Relaxed point defects in Cd2ZnS3 (Cmc21)

Each is one defect in a periodic cell, named by the atoms that it adds and removes. Nearby atoms may have rearranged, and its site needn't be the most stable one. Unless it was free, the lattice is the bulk crystal's, which may come from another functional.

One S vacancy (Cd16S23Zn8, charge +2), relaxed in r2SCAN+rVV10:
47
Lattice="0 -6.9768 6.5414 0 -6.9768 -6.5414 12.0721 0 0" pbc="T T T"
S 0.023 -8.006 -4.226
S 10.238 -4.662 -4.076
S 4.135 -8.268 -4.021
S 7.92 -8.165 -4.011
Zn 6.074 -9.368 -3.291
Cd 10.063 -9.303 -3.307
Cd 8.05 -5.732 -3.339
Cd 1.961 -9.28 -3.238
Zn 11.591 -6.141 -3.099
Cd 4.569 -6.028 -3.123
S 6.04 -9.451 -0.974
S 12.06 -5.97 -0.911
S 6.04 -2.49 -0.948
S 7.913 -12.734 -0.753
S 10.175 -9.227 -0.778
S 7.91 -5.754 -0.806
S 4.176 -12.755 -0.744
S 1.899 -9.202 -0.693
S 4.137 -5.733 -0.713
S 1.877 -2.269 -0.708
S 10.167 -2.259 -0.711
Cd 1.984 -11.657 -0.624
Zn 6.056 -11.561 -0.057
Cd 10.066 -11.636 -0.079
Cd 4.111 -8.177 -0.01
Cd 8.005 -8.158 -0.031
Zn 12.032 -8.121 -0.022
Cd 1.962 -4.685 0.021
Cd 10.044 -4.676 -0.003
Zn 6.068 -4.6 -0.01
Cd 4.091 -1.219 -0.007
Cd 7.988 -1.183 0.003
Zn 12.04 -1.13 -0.012
S 6.049 -11.427 2.276
S 12.005 -7.995 2.299
S 6.092 -4.489 2.3
S 4.189 -8.215 2.514
S 7.926 -8.22 2.495
S 10.155 -4.722 2.51
S 1.908 -4.748 2.572
Zn 12.012 -5.851 3.207
Cd 4.17 -5.775 3.227
Zn 6.076 -9.336 3.297
Cd 10.056 -9.254 3.329
Cd 8.009 -5.828 3.266
Cd 1.978 -8.735 3.422
S 12.015 -6.006 5.556

One S vacancy (Cd16S23Zn8, charge -2), relaxed in r2SCAN+rVV10:
47
Lattice="0 -6.9768 6.5414 0 -6.9768 -6.5414 12.0721 0 0" pbc="T T T"
S 0.113 -7.726 -4.133
S 7.951 -8.261 -4.039
S 4.157 -8.144 -4.012
S 10.071 -4.713 -4.004
Cd 3.627 -5.528 -3.812
Zn 5.997 -9.355 -3.328
Cd 10.242 -9.142 -3.289
Cd 7.922 -5.829 -3.292
Cd 1.99 -9.247 -3.25
Zn 0.116 -5.394 -3.139
S 6.02 -9.441 -0.986
S 4.083 -5.754 -1.033
S 6.05 -2.483 -1.032
S 4.306 -12.778 -0.936
S 0.204 -12.854 -0.849
S 8.022 -12.702 -0.783
S 12.07 -6.014 -0.837
S 1.856 -9.377 -0.699
S 10.188 -9.22 -0.73
S 7.938 -5.726 -0.737
S 1.921 -2.24 -0.733
S 10.244 -2.214 -0.688
Zn 6.089 -11.597 -0.062
Cd 3.987 -8.128 -0.053
Zn 5.937 -4.641 -0.149
Cd 8 -1.186 -0.05
Cd 10.218 -11.663 -0.005
Cd 7.992 -8.168 -0.02
Cd 2.007 -4.668 -0.006
Cd 4.086 -1.175 -0.019
Zn 0.034 -8.139 0.093
Cd 10.137 -4.655 0.052
Zn 0.102 -1.04 0.065
Cd 2.285 -11.726 0.469
S 5.987 -4.51 2.213
S 6.044 -11.478 2.265
S 0.041 -8.021 2.415
S 3.906 -8.42 2.48
S 7.88 -8.159 2.526
S 1.939 -4.707 2.532
S 10.266 -4.659 2.608
Zn 5.924 -9.325 3.143
Cd 4.077 -5.992 3.122
Cd 8.007 -5.701 3.205
Cd 1.468 -10.144 3.32
Cd 10.075 -9.256 3.279
Zn 0.098 -5.882 3.344

One S vacancy (Cd16S23Zn8, charge -1, atomic moments summing to 0.5 μB), relaxed in r2SCAN+rVV10:
47
Lattice="0 -6.9768 6.5414 0 -6.9768 -6.5414 12.0721 0 0" pbc="T T T"
S 0.114 -7.808 -4.185
S 7.945 -8.237 -4.027
S 4.112 -8.106 -4.037
S 10.15 -4.689 -4.016
Cd 3.674 -5.531 -3.651
Zn 5.98 -9.313 -3.323
Cd 10.213 -9.196 -3.303
Cd 7.964 -5.798 -3.295
Cd 1.998 -9.275 -3.222
Zn 0.097 -5.588 -3.221
S 6.003 -9.43 -0.98
S 4.102 -5.739 -0.989
S 6.038 -2.459 -1.002
S 0.027 -5.985 -0.899
S 1.889 -2.299 -0.855
S 0.197 -12.868 -0.842
S 4.206 -12.744 -0.806
S 7.985 -12.683 -0.782
S 1.875 -9.354 -0.678
S 10.192 -9.206 -0.747
S 7.936 -5.711 -0.741
S 10.217 -2.212 -0.703
Zn 5.963 -4.61 -0.11
Cd 10.195 -11.653 -0.035
Zn 6.065 -11.576 -0.043
Cd 7.988 -8.158 -0.035
Cd 4.011 -8.113 -0.015
Cd 2.017 -4.668 0.02
Cd 10.141 -4.656 0.028
Cd 4.028 -1.214 -0.05
Cd 7.992 -1.161 -0.035
Zn 0.09 -1.086 -0.002
Zn 0.033 -8.119 0.059
Cd 2.202 -11.681 0.492
S 6.02 -11.48 2.29
S 5.956 -4.491 2.251
S 0.09 -8.079 2.393
S 3.937 -8.383 2.522
S 7.879 -8.16 2.516
S 1.926 -4.717 2.541
S 10.273 -4.71 2.587
Cd 1.7 -10.11 3.148
Zn 5.948 -9.324 3.182
Cd 4.056 -5.948 3.218
Cd 7.993 -5.7 3.2
Cd 10.076 -9.224 3.271
Zn 0.105 -5.926 3.339

One Cd vacancy (Cd15S24Zn8, charge -2), relaxed in r2SCAN+rVV10:
47
Lattice="0 -6.9768 6.5414 0 -6.9768 -6.5414 12.0721 0 0" pbc="T T T"
S 0.017 -7.976 -4.241
S 6.012 -4.514 -4.211
S 1.882 -4.724 -4.056
S 4.141 -8.185 -4.022
S 7.929 -8.213 -4.001
S 10.191 -4.734 -4.012
Cd 1.971 -9.391 -3.347
Zn 6.006 -9.35 -3.284
Cd 10.144 -9.281 -3.3
Cd 8 -5.777 -3.26
Zn 0.024 -5.885 -3.193
Cd 4.02 -5.781 -3.149
S 6.013 -9.441 -0.94
S 0.161 -5.92 -0.923
S 6.028 -2.471 -0.946
S 4.157 -12.744 -0.778
S 1.904 -9.237 -0.785
S 7.917 -12.713 -0.742
S 10.188 -9.226 -0.747
S 7.977 -5.698 -0.719
S 4.039 -5.63 -0.67
S 1.868 -2.418 -0.693
S 10.184 -2.24 -0.733
Zn 0.034 -8.017 -0.061
Zn 0.101 -1.149 -0.056
Cd 10.12 -11.655 -0.013
Cd 1.984 -11.647 -0.035
Zn 6.005 -11.578 -0.007
Cd 8.001 -8.14 -0.037
Cd 4.034 -8.03 -0.047
Zn 5.984 -4.65 -0.05
Cd 10.273 -4.706 -0.041
Cd 3.95 -1.243 -0.042
Cd 7.997 -1.2 -0.01
S 0.013 -7.993 2.303
S 1.876 -4.731 2.321
S 6.028 -4.503 2.32
S 4.133 -8.222 2.512
S 7.929 -8.224 2.52
S 10.188 -4.737 2.526
Zn 0.101 -5.824 3.216
Cd 3.954 -5.757 3.195
Cd 7.998 -5.783 3.244
Zn 6.011 -9.349 3.262
Cd 10.138 -9.274 3.269
Cd 1.959 -9.299 3.365
S 12.071 -5.97 5.57

One Cd vacancy (Cd15S24Zn8, charge -1, atomic moments summing to 0.7 μB), relaxed in r2SCAN+rVV10:
47
Lattice="0 -6.9768 6.5414 0 -6.9768 -6.5414 12.0721 0 0" pbc="T T T"
S 0.024 -7.982 -4.225
S 6.012 -4.511 -4.214
S 1.887 -4.735 -4.052
S 4.138 -8.189 -4.013
S 7.927 -8.213 -3.997
S 10.195 -4.732 -4.017
Cd 1.98 -9.4 -3.343
Zn 6.01 -9.352 -3.282
Cd 10.133 -9.284 -3.301
Cd 8.002 -5.775 -3.268
Zn 0.021 -5.876 -3.21
Cd 4.038 -5.781 -3.154
S 6.006 -9.441 -0.938
S 0.122 -5.925 -0.929
S 6.037 -2.479 -0.948
S 4.15 -12.752 -0.785
S 1.911 -9.234 -0.784
S 7.923 -12.701 -0.74
S 10.208 -9.216 -0.75
S 7.97 -5.71 -0.725
S 4.034 -5.632 -0.671
S 1.868 -2.364 -0.71
S 10.172 -2.244 -0.735
Cd 10.128 -11.655 -0.018
Cd 1.991 -11.649 -0.034
Zn 6.004 -11.581 -0.007
Cd 8.004 -8.154 -0.036
Zn 0.049 -8.036 -0.041
Cd 4.04 -8.039 -0.031
Zn 5.99 -4.653 -0.047
Cd 10.234 -4.698 -0.023
Zn 0.052 -1.151 -0.03
Cd 4 -1.241 -0.023
Cd 7.99 -1.185 -0.002
S 0.016 -7.989 2.311
S 1.873 -4.731 2.29
S 6.029 -4.502 2.316
S 4.128 -8.217 2.523
S 7.925 -8.223 2.517
S 10.188 -4.741 2.536
Zn 0.104 -5.814 3.214
Cd 7.993 -5.786 3.248
Cd 3.957 -5.745 3.184
Cd 1.961 -9.311 3.33
Zn 6.015 -9.347 3.259
Cd 10.125 -9.272 3.262
S 0.017 -5.984 5.569

One interstitial S atom (Cd16S25Zn8, charge -2), loosely relaxed in r2SCAN+rVV10:
49
Lattice="0 -6.9768 6.5414 0 -6.9768 -6.5414 12.0721 0 0" pbc="T T T"
S 12.057 -7.938 -4.377
S 4.254 -8.271 -4.134
S 7.782 -8.265 -4.134
S 2.137 -5.003 -3.794
S 9.91 -5.01 -3.794
Cd 1.995 -9.084 -3.398
Cd 10.044 -9.079 -3.396
Zn 6.018 -9.476 -3.274
Zn 12.061 -5.829 -3.324
Cd 4.272 -5.966 -3.135
Cd 7.776 -5.963 -3.131
S 12.05 -12.878 -0.955
S 12.054 -6.062 -0.974
S 6.017 -2.481 -0.953
S 6.012 -9.482 -0.946
S 1.987 -9.124 -0.919
S 10.036 -9.125 -0.916
S 1.855 -2.278 -0.876
S 10.175 -2.277 -0.877
S 7.962 -12.682 -0.752
S 4.068 -12.686 -0.744
S 4.175 -5.743 -0.62
S 7.86 -5.736 -0.618
Zn 12.049 -1.091 -0.177
Cd 1.897 -4.703 -0.103
Cd 10.142 -4.7 -0.101
Cd 4 -1.175 -0.115
Cd 8.031 -1.169 -0.117
Zn 6.015 -11.634 -0.04
Cd 4.068 -8.179 0.041
Cd 7.953 -8.174 0.037
Cd 1.907 -11.555 0.15
Zn 12.045 -8.244 0.134
Zn 6.014 -4.562 0.088
Cd 10.124 -11.551 0.153
S 12.057 -10.271 1.357
S 6.023 -11.473 2.297
S 12.06 -7.474 2.416
S 6.018 -4.624 2.404
S 1.927 -4.526 2.45
S 10.116 -4.524 2.453
S 4.076 -8.265 2.573
S 7.972 -8.268 2.569
Cd 1.752 -9.347 3.076
Cd 10.297 -9.347 3.077
Zn 6.024 -9.361 3.254
Cd 3.93 -5.822 3.259
Cd 8.109 -5.824 3.252
Zn 12.056 -5.458 3.326

One interstitial S atom (Cd16S25Zn8, charge -1, atomic moments summing to 0.7 μB), loosely relaxed in r2SCAN+rVV10:
49
Lattice="0 -6.9768 6.5414 0 -6.9768 -6.5414 12.0721 0 0" pbc="T T T"
S 12.056 -7.991 -4.343
S 4.231 -8.289 -4.116
S 7.806 -8.283 -4.12
S 2.082 -5.006 -3.854
S 9.966 -5.01 -3.859
Cd 1.996 -9.153 -3.389
Cd 10.041 -9.151 -3.392
Zn 6.019 -9.475 -3.281
Zn 12.06 -5.904 -3.304
Cd 4.244 -5.962 -3.187
Cd 7.802 -5.959 -3.186
S 6.014 -9.472 -0.956
S 12.054 -6.008 -0.967
S 6.018 -2.466 -0.964
S 12.054 -12.833 -0.93
S 1.959 -9.127 -0.897
S 10.068 -9.128 -0.899
S 7.954 -12.678 -0.752
S 1.855 -2.251 -0.827
S 10.179 -2.256 -0.827
S 4.076 -12.683 -0.747
S 4.166 -5.731 -0.673
S 7.863 -5.726 -0.671
Cd 1.927 -4.681 -0.087
Cd 10.108 -4.685 -0.082
Cd 4.024 -1.162 -0.094
Cd 8.014 -1.158 -0.099
Zn 12.051 -1.064 -0.136
Zn 6.013 -11.617 -0.045
Cd 4.074 -8.159 0.012
Cd 7.952 -8.156 0.008
Zn 12.046 -8.147 0.034
Cd 1.938 -11.525 0.129
Cd 10.096 -11.524 0.124
Zn 6.01 -4.555 0.052
S 12.055 -10.124 1.481
S 6.021 -11.483 2.291
S 12.054 -7.571 2.398
S 6.022 -4.616 2.37
S 4.094 -8.261 2.544
S 7.946 -8.265 2.541
S 1.923 -4.598 2.462
S 10.123 -4.598 2.466
Cd 1.862 -9.367 3.167
Cd 10.177 -9.37 3.168
Zn 6.019 -9.373 3.251
Cd 3.977 -5.831 3.267
Cd 8.068 -5.836 3.261
Zn 12.061 -5.494 3.333

One interstitial Zn atom (Cd16S24Zn9, charge +2), relaxed in r2SCAN+rVV10:
49
Lattice="0 -6.9768 6.5414 0 -6.9768 -6.5414 12.0721 0 0" pbc="T T T"
S 12.071 -8.048 -4.229
S 1.829 -4.659 -4.064
S 10.237 -4.659 -4.056
S 4.117 -8.19 -4.019
S 7.949 -8.19 -4.019
Cd 1.977 -9.332 -3.301
Zn 6.032 -9.315 -3.325
Cd 10.091 -9.327 -3.296
Cd 4.174 -5.802 -3.299
Cd 7.895 -5.802 -3.301
Zn 0 -6.011 -3.235
S 6.035 -9.445 -1.01
S 6.032 -2.481 -1.009
S 12.07 -5.963 -0.949
S 4.199 -12.764 -0.784
S 7.87 -12.762 -0.787
S 1.879 -9.268 -0.755
S 10.19 -9.27 -0.75
S 4.138 -5.729 -0.799
S 7.931 -5.727 -0.802
S 1.895 -2.264 -0.676
S 10.171 -2.262 -0.675
Cd 2.057 -11.716 -0.144
Cd 10.013 -11.718 -0.137
Zn 6.034 -11.548 -0.072
Cd 4.067 -8.16 -0.103
Cd 8.002 -8.157 -0.105
Zn -0.001 -8.09 -0.11
Zn 6.034 -4.594 -0.069
Cd 1.981 -4.702 -0.018
Cd 10.088 -4.7 -0.018
Cd 4.108 -1.207 0.003
Cd 7.956 -1.205 0.002
Zn 12.069 -1.126 -0.007
Zn 12.068 -10.367 1.974
S 6.032 -4.439 2.247
S 6.033 -11.427 2.255
S 0 -8.107 2.3
S 4.21 -8.147 2.428
S 7.858 -8.146 2.427
S 1.898 -4.783 2.509
S 10.174 -4.778 2.51
Zn 6.034 -9.319 3.227
Cd 4.129 -5.752 3.229
Cd 7.941 -5.748 3.225
Zn 12.07 -5.753 3.315
Cd 2.207 -9.126 3.425
Cd 9.864 -9.119 3.426
S 12.07 -5.987 5.6

S in place of one Cd atom (Cd15S25Zn8, charge +2), relaxed in r2SCAN+rVV10:
48
Lattice="0 -6.9768 6.5414 0 -6.9768 -6.5414 12.0721 0 0" pbc="T T T"
S 12.036 -7.995 -4.234
S 10.178 -4.749 -4.07
S 7.938 -8.208 -4.038
S 4.195 -8.149 -3.98
S 1.863 -4.79 -3.979
Cd 10.075 -9.28 -3.25
Cd 1.996 -9.116 -3.314
Cd 7.993 -5.783 -3.323
Zn 6.074 -9.308 -3.231
Zn 12.005 -5.88 -3.244
Cd 4.079 -5.727 -3.223
S 6.066 -2.463 -0.984
S 5.993 -9.424 -0.922
S 11.955 -6.017 -0.946
S 4.103 -12.695 -0.816
S 7.916 -12.706 -0.752
S 1.885 -9.269 -0.809
S 7.864 -5.771 -0.785
S 10.182 -2.288 -0.809
S 10.191 -9.275 -0.736
S 4.157 -5.67 -0.648
S 1.978 -2.453 -0.538
Cd 10.142 -11.712 -0.062
Cd 1.968 -11.644 0.043
Zn 6.02 -11.567 -0.022
Cd 4.015 -8.18 0.026
Cd 8.015 -8.182 -0.024
Zn 0.002 -8.133 -0.048
Cd 10.024 -4.696 -0.041
S 2.043 -4.49 0.046
Zn 6.099 -4.537 0.02
Cd 8.036 -1.171 -0.025
Zn 11.92 -1.098 0.026
Cd 4.273 -1.088 0.058
S 1.949 -4.597 2.103
S 6.01 -11.458 2.306
S 0.062 -8.068 2.301
S 6.069 -4.437 2.333
S 7.928 -8.189 2.504
S 10.189 -4.713 2.496
S 4.093 -8.232 2.566
Zn 6.057 -9.333 3.225
Cd 10.08 -9.315 3.188
Zn 11.88 -6.019 3.215
Cd 4.207 -5.824 3.209
Cd 1.976 -9.385 3.287
Cd 8.014 -5.79 3.266
S 0.103 -6.034 5.506

S in place of one Cd atom (Cd15S25Zn8, charge +1, atomic moments summing to 0.7 μB), loosely relaxed in r2SCAN+rVV10:
48
Lattice="0 -6.9768 6.5414 0 -6.9768 -6.5414 12.0721 0 0" pbc="T T T"
S 12.011 -7.976 -4.231
S 10.177 -4.724 -4.067
S 4.195 -8.179 -4.025
S 7.929 -8.207 -4.037
S 1.883 -4.783 -3.964
Zn 6.065 -9.349 -3.274
Cd 7.991 -5.777 -3.319
Cd 10.072 -9.282 -3.246
Cd 1.983 -9.043 -3.244
Zn 12.007 -5.868 -3.244
Cd 4.104 -5.771 -3.203
S 6.034 -9.48 -0.958
S 12.033 -6.051 -0.966
S 6.043 -2.518 -0.985
S 7.923 -12.767 -0.765
S 4.11 -12.699 -0.849
S 1.894 -9.287 -0.756
S 7.951 -5.758 -0.786
S 10.18 -2.291 -0.801
S 10.19 -9.286 -0.728
S 4.218 -5.831 -0.702
S 1.908 -2.27 -0.498
Cd 10.118 -11.717 -0.06
Zn 6.039 -11.61 -0.054
Cd 8.009 -8.173 -0.052
Cd 10.136 -4.72 -0.054
Cd 4.066 -8.229 0.029
Zn 0.007 -8.134 -0.034
Zn 6.069 -4.648 -0.046
Cd 8.011 -1.235 -0.025
Cd 4.246 -1.1 0.006
Zn 11.924 -1.076 0.013
Cd 1.977 -11.67 0.06
S 2.014 -4.267 0.196
S 6.01 -11.473 2.276
S 0.056 -8.022 2.322
S 1.877 -4.512 2.283
S 6.06 -4.476 2.285
S 7.907 -8.212 2.487
S 10.16 -4.711 2.492
S 4.087 -8.226 2.586
Cd 4.113 -5.771 3.148
Zn 6.036 -9.355 3.232
Cd 10.082 -9.286 3.197
Zn 11.959 -5.908 3.182
Cd 7.99 -5.81 3.246
Cd 1.961 -9.375 3.299
S 0.082 -5.994 5.504

S in place of one Zn atom (Cd16S25Zn7, charge +3, atomic moments summing to 0.7 μB), relaxed in r2SCAN+rVV10:
48
Lattice="0 -6.9768 6.5414 0 -6.9768 -6.5414 12.0721 0 0" pbc="T T T"
S 12.06 -7.782 -4.274
S 4.147 -8.224 -4.06
S 7.913 -8.221 -4.059
S 1.69 -4.856 -4.108
S 10.376 -4.848 -4.09
S 0 -5.866 -3.466
Zn 6.031 -9.389 -3.303
Cd 2.08 -9.298 -3.208
Cd 9.974 -9.298 -3.194
Cd 4.214 -5.885 -3.237
Cd 7.875 -5.878 -3.234
S 6.028 -9.444 -0.986
S 6.029 -2.495 -0.96
S 4.165 -12.722 -0.75
S 4.147 -5.738 -0.757
S 7.914 -5.739 -0.753
S 7.904 -12.719 -0.748
S 1.895 -9.202 -0.715
S 10.162 -9.207 -0.7
S 12.059 -5.958 -0.665
S 1.891 -2.263 -0.71
S 10.17 -2.256 -0.699
Cd 1.995 -11.65 -0.249
Cd 10.076 -11.656 -0.231
Zn 12.07 -1.096 -0.214
Zn 6.033 -11.545 -0.044
Cd 4.106 -8.151 -0.007
Cd 7.95 -8.153 -0.002
Zn 12.065 -8.154 0.027
Cd 2.043 -4.66 0.035
Zn 6.029 -4.592 -0.008
Cd 10.009 -4.65 0.049
Cd 4.098 -1.182 -0.046
Cd 7.957 -1.178 -0.046
S 6.039 -11.468 2.291
S 12.071 -7.996 2.338
S 6.035 -4.528 2.309
S 4.135 -8.267 2.52
S 7.933 -8.264 2.524
S 1.892 -4.692 2.549
S 10.181 -4.69 2.56
Zn 0.002 -5.836 3.201
Cd 4.087 -5.827 3.246
Cd 7.984 -5.824 3.248
Zn 6.033 -9.368 3.282
Cd 1.972 -9.171 3.331
Cd 10.098 -9.162 3.342
S 12.069 -5.953 5.524

Cd in place of one S atom (Cd17S23Zn8, charge +4), relaxed in r2SCAN+rVV10:
48
Lattice="0 -6.9768 6.5414 0 -6.9768 -6.5414 12.0721 0 0" pbc="T T T"
S 4.209 -8.248 -4.053
S 12.009 -8.015 -4.097
S 1.983 -4.63 -4.074
Zn 0.108 -5.744 -4.047
S 10.115 -4.772 -3.954
S 8.061 -8.207 -3.948
Cd 7.611 -5.702 -3.56
Cd 10.121 -9.69 -3.365
Zn 6.086 -9.353 -3.288
Cd 2.047 -9.245 -3.272
Cd 4.028 -5.885 -3.29
Cd 9.976 -6.944 -2.34
S 6.03 -9.415 -0.989
S 0.053 -12.88 -0.871
S 8.014 -5.85 -0.916
S 6.107 -2.469 -0.913
S 4.206 -12.719 -0.806
S 1.948 -9.125 -0.757
S 10.196 -9.074 -0.782
S 4.238 -5.777 -0.778
S 7.904 -12.643 -0.664
S 1.896 -2.188 -0.678
S 10.211 -2.186 -0.66
Cd 10.087 -11.664 -0.078
Cd 2.126 -11.574 -0.106
Zn 5.979 -11.502 -0.05
Zn 6.056 -4.577 -0.04
Cd 4.135 -1.134 -0.034
Cd 8.001 -1.102 0.015
Cd 4.133 -8.154 0.092
Cd 7.878 -8.221 0.144
Zn 0.028 -1.067 0.053
Cd 2.45 -4.409 0.199
Cd 9.673 -4.397 0.206
Zn 0.075 -8.578 0.283
S 5.78 -11.326 2.255
S 6.15 -4.476 2.265
S 0.019 -8.066 2.448
S 10.173 -5.038 2.527
S 7.946 -8.281 2.604
S 4.168 -8.131 2.581
S 1.893 -4.701 2.583
Cd 4.148 -5.712 3.228
Zn 6.003 -9.287 3.332
Zn 0.104 -5.926 3.323
Cd 10.1 -9.292 3.374
Cd 2.07 -9.236 3.353
Cd 7.897 -5.897 3.369

Cd in place of one S atom (Cd17S23Zn8, charge -2), relaxed in r2SCAN+rVV10:
48
Lattice="0 -6.9768 6.5414 0 -6.9768 -6.5414 12.0721 0 0" pbc="T T T"
S 11.967 -8.06 -4.452
S 10.187 -4.764 -4.083
S 7.89 -8.212 -4.04
S 4.131 -8.14 -3.985
Zn 0.131 -5.872 -3.624
Zn 5.998 -9.346 -3.282
Cd 10.09 -9.27 -3.299
Cd 8.021 -5.795 -3.266
Cd 3.944 -5.664 -3.265
Cd 1.86 -8.924 -3.156
Cd 0.812 -6.141 -1.271
S 5.923 -9.449 -0.95
S 6.07 -2.443 -0.98
S 7.865 -12.867 -0.758
S 4.217 -12.698 -0.75
S 10.016 -9.361 -0.766
S 4.193 -5.622 -0.75
S 2.019 -2.201 -0.81
S 8.004 -5.708 -0.749
S 10.229 -2.653 -0.714
S 1.612 -8.835 -0.63
Cd 1.952 -11.452 -0.497
Zn 12.055 -1.316 -0.205
Cd 7.909 -8.128 -0.072
Cd 3.964 -8.024 -0.058
Zn 6.109 -4.6 -0.091
Cd 10.008 -11.752 -0.049
Zn 6.069 -11.579 0.003
Cd 10.532 -5.372 0.044
Cd 8.165 -1.36 -0.042
Cd 4.118 -1.133 0.011
Zn 11.481 -7.838 0.22
Cd 1.771 -4.508 0.535
S 1.956 -11.605 2.057
S 6.049 -11.466 2.328
S 6.059 -4.481 2.276
S 4.157 -8.194 2.484
S 7.959 -8.21 2.49
S 12.047 -8.016 2.484
S 10.188 -4.718 2.565
Cd 1.992 -9.381 3.223
Zn 6.058 -9.319 3.226
Cd 8.023 -5.786 3.246
S 1.919 -4.53 3.168
Cd 10.081 -9.369 3.336
Cd 4.13 -5.797 3.253
Zn 12.034 -5.861 3.361
S 11.989 -6.06 5.667

Cd in place of one S atom (Cd17S23Zn8, charge -4), relaxed in r2SCAN+rVV10:
48
Lattice="0 -6.9768 6.5414 0 -6.9768 -6.5414 12.0721 0 0" pbc="T T T"
S 11.851 -7.874 -4.423
S 7.889 -8.186 -4.018
S 4.099 -8.191 -3.899
S 1.652 -4.88 -3.762
Cd 10.106 -9.415 -3.485
Cd 7.862 -5.744 -3.259
Zn 6.005 -9.309 -3.233
Zn 11.304 -5.874 -3.193
Cd 3.947 -5.767 -3.071
Cd 1.747 -8.705 -2.755
Cd 0.952 -6.356 -1.335
S 6.078 -2.515 -0.958
S 7.84 -12.77 -0.852
S 6.08 -9.419 -0.9
S 10.263 -9.245 -0.91
S 10.133 -2.387 -0.835
S 1.948 -2.01 -0.769
S 4.254 -12.81 -0.744
S 8.1 -5.667 -0.744
Cd 10.789 -4.978 -0.613
S 4.225 -5.666 -0.55
Cd 10.031 -11.656 -0.294
S 2.139 -9.765 -0.31
Zn 11.957 -1.144 -0.163
Cd 8.131 -8.108 -0.113
Zn 6.031 -11.558 0.008
Zn 0.247 -8.404 -0.048
Cd 4.033 -8.119 0.04
Zn 6.182 -4.653 0.01
Cd 8.057 -1.214 -0.026
Cd 4.159 -1.235 0.117
Cd 1.99 -12.187 0.274
Cd 1.699 -4.399 0.278
S 9.826 -11.505 2.202
S 10.229 -4.797 2.16
S 5.869 -11.426 2.346
S 0.043 -7.952 2.269
S 7.876 -8.163 2.439
S 6.046 -4.448 2.354
S 4.095 -8.122 2.612
S 1.871 -4.314 2.84
Zn 0.062 -5.744 3.125
Cd 8.097 -5.727 3.138
Cd 1.931 -9.386 3.247
Cd 10.106 -9.173 3.199
Zn 5.999 -9.272 3.256
Cd 3.963 -5.653 3.263
S 12.012 -5.988 5.462

Cd in place of one S atom (Cd17S23Zn8, charge +3, atomic moments summing to 0.5 μB), relaxed in r2SCAN+rVV10:
48
Lattice="0 -6.9768 6.5414 0 -6.9768 -6.5414 12.0721 0 0" pbc="T T T"
S 12.04 -8.019 -4.178
S 4.153 -8.25 -4.053
S 1.973 -4.659 -4.052
S 7.929 -8.235 -4.022
S 10.134 -4.739 -4.025
Zn 0.079 -5.775 -3.9
Cd 10.043 -9.397 -3.356
Cd 7.839 -5.802 -3.435
Zn 6.029 -9.379 -3.314
Cd 2.004 -9.279 -3.296
Cd 4.089 -5.858 -3.334
Cd 10.577 -6.595 -1.64
S 6 -9.455 -0.999
S 6.055 -2.502 -0.955
S 0.036 -12.906 -0.916
S 4.181 -12.721 -0.777
S 1.911 -9.171 -0.772
S 10.155 -9.125 -0.764
S 4.22 -5.795 -0.802
S 7.999 -5.81 -0.837
S 7.898 -12.682 -0.728
S 1.89 -2.209 -0.727
S 10.18 -2.173 -0.726
Cd 10.072 -11.693 -0.089
Cd 2.07 -11.616 -0.077
Zn 6.006 -11.54 -0.031
Cd 4.1 -8.175 0.047
Zn 6.054 -4.602 -0.036
Cd 4.118 -1.153 -0.034
Zn 0.014 -1.092 0.001
Cd 7.951 -1.138 -0.02
Cd 7.853 -8.214 0.084
Cd 2.401 -4.444 0.15
Cd 9.812 -4.396 0.219
Zn 0.046 -8.561 0.261
S 5.96 -11.429 2.28
S 6.063 -4.51 2.267
S 12.062 -8.018 2.418
S 4.159 -8.192 2.542
S 1.898 -4.735 2.549
S 7.918 -8.246 2.563
S 10.161 -4.831 2.61
Zn 6.011 -9.35 3.279
Cd 10.067 -9.29 3.306
Cd 2.026 -9.24 3.304
Zn 0.041 -5.869 3.286
Cd 4.114 -5.787 3.255
Cd 7.917 -5.849 3.3

Cd in place of one S atom (Cd17S23Zn8, charge -1, atomic moments summing to 0.5 μB), loosely relaxed in r2SCAN+rVV10:
48
Lattice="0 -6.9768 6.5414 0 -6.9768 -6.5414 12.0721 0 0" pbc="T T T"
S 12.029 -8.027 -4.396
S 6.038 -4.498 -4.215
S 10.17 -4.745 -4.098
S 4.13 -8.162 -3.99
S 7.895 -8.21 -4.024
Zn 0.097 -5.815 -3.665
Zn 6.008 -9.344 -3.276
Cd 10.105 -9.226 -3.294
Cd 8.01 -5.796 -3.271
Cd 3.991 -5.716 -3.252
Cd 1.908 -9.137 -3.233
Cd 0.659 -6.255 -1.277
S 6.047 -2.44 -0.955
S 12.054 -12.974 -0.902
S 5.934 -9.455 -0.948
S 4.134 -12.644 -0.784
S 10.014 -9.312 -0.755
S 2.001 -2.169 -0.783
S 7.86 -12.849 -0.728
S 1.617 -8.891 -0.709
S 4.264 -5.684 -0.732
S 8.006 -5.704 -0.749
S 10.238 -2.62 -0.657
Cd 1.937 -11.421 -0.321
Zn 12.041 -1.254 -0.156
Cd 10.018 -11.719 -0.083
Cd 3.95 -8.105 -0.055
Zn 6.036 -11.583 -0.002
Cd 7.883 -8.121 -0.036
Zn 6.144 -4.572 -0.03
Cd 8.142 -1.345 -0.02
Cd 4.124 -1.081 0.015
Cd 10.457 -5.317 0.098
Cd 2.082 -4.527 0.16
Zn 11.409 -7.831 0.333
S 1.976 -11.602 2.194
S 6.069 -4.481 2.306
S 4.166 -8.196 2.486
S 7.945 -8.22 2.522
S 12.026 -8.033 2.539
S 10.173 -4.687 2.61
S 1.899 -4.639 2.721
Cd 2.013 -9.325 3.239
Cd 4.107 -5.787 3.229
Zn 6.046 -9.341 3.251
Cd 8.016 -5.799 3.278
Zn 12.037 -5.843 3.329
Cd 10.049 -9.381 3.39
